Relaxed crystal structures

La3Au7Ge4 (C2/m), relaxed in r2SCAN:
{"group": "C2/m", "cell": {"a": 16.578, "b": 4.475, "c": 9.754, "beta": 125.68}, "sites": [["La", "2a", 0, 0, 0], ["La", "4i", 0.3099, 0, 0.3082], ["Au", "2c", 0, 0, 0.5], ["Au", "4i", 0.1465, 0, 0.4084], ["Au", "4i", 0.3338, 0, 0.974], ["Au", "4i", 0.4906, 0, 0.6978], ["Ge", "4i", 0.1306, 0, 0.8481], ["Ge", "4i", 0.3318, 0, 0.7073]]}

La5Ge3 (P63/mcm), relaxed in PBEsol:
{"group": "P6_3/mcm", "cell": {"a": 8.913, "c": 6.773}, "sites": [["La", "4d", "1/3", "2/3", 0], ["La", "6g", 0.2488, 0, 0.25], ["Ge", "6g", 0.6075, 0, 0.25]]}

La4AuGe3 (Pmm2), relaxed in r2SCAN:
{"group": "Pmm2", "cell": {"a": 4.298, "b": 4.442, "c": 11.536}, "sites": [["La", "1a", 0, 0, 0], ["La", "1b", 0, 0.5, 0.4952], ["La", "1c", 0.5, 0, 0.2769], ["La", "1d", 0.5, 0.5, 0.7731], ["Au", "1a", 0, 0, 0.7169], ["Ge", "1b", 0, 0.5, 0.214], ["Ge", "1c", 0.5, 0, 0.5595], ["Ge", "1d", 0.5, 0.5, 0.0594]]}

La4Ge7 (C2221), relaxed in r2SCAN:
{"group": "C222_1", "cell": {"a": 6.175, "b": 14.26, "c": 12.339}, "sites": [["La", "4a", 0.0025, 0, 0], ["La", "4b", 0, 0.5037, 0.25], ["La", "8c", 0.2433, 0.2461, 0.3793], ["Ge", "4b", 0, 0.0716, 0.25], ["Ge", "8c", 0.0056, 0.4139, 0.0097], ["Ge", "8c", 0.1996, 0.1557, 0.6508], ["Ge", "8c", 0.2409, 0.1707, 0.1271]]}

LaGe (Pnma), relaxed in r2SCAN:
{"group": "Pnma", "cell": {"a": 8.495, "b": 4.147, "c": 6.13}, "sites": [["La", "4c", 0.1809, 0.25, 0.1169], ["Ge", "4c", 0.0359, 0.25, 0.6297]]}

La4Au3Ge (Pmm2), relaxed in r2SCAN:
{"group": "Pmm2", "cell": {"a": 4.183, "b": 4.658, "c": 11.426}, "sites": [["La", "1a", 0, 0, 0], ["La", "1b", 0, 0.5, 0.2678], ["La", "1c", 0.5, 0, 0.5019], ["La", "1d", 0.5, 0.5, 0.7777], ["Au", "1a", 0, 0, 0.72], ["Au", "1b", 0, 0.5, 0.5491], ["Au", "1c", 0.5, 0, 0.222], ["Ge", "1d", 0.5, 0.5, 0.0519]]}

LaAu3 (P63/mmc), relaxed in r2SCAN:
{"group": "P6_3/mmc", "cell": {"a": 6.686, "c": 4.691}, "sites": [["La", "2c", "1/3", "2/3", 0.25], ["Au", "6h", 0.85, 0.7, 0.25]]}

LaAu4Ge2 (Cmmm), relaxed in r2SCAN:
{"group": "Cmmm", "cell": {"a": 4.5, "b": 13.901, "c": 4.494}, "sites": [["La", "2a", 0, 0, 0], ["Au", "4i", 0, 0.3187, 0], ["Au", "4j", 0, 0.178, 0.5], ["Ge", "4j", 0, 0.4098, 0.5]]}

Au2Ge (Cmmm), relaxed in r2SCAN:
{"group": "Cmmm", "cell": {"a": 4.373, "b": 13.852, "c": 4.423}, "sites": [["Au", "4i", 0, 0.3235, 0], ["Au", "4j", 0, 0.1785, 0.5], ["Ge", "4j", 0, 0.4111, 0.5]]}

Au2Ge (Pbcn), relaxed in r2SCAN:
{"group": "Pbcn", "cell": {"a": 5.731, "b": 6.981, "c": 11.332}, "sites": [["Au", "4a", 0, 0, 0], ["Au", "4c", 0, 0.0543, 0.25], ["Au", "8d", 0.0608, 0.339, 0.6316], ["Ge", "8d", 0.1317, 0.3294, 0.3924]]}
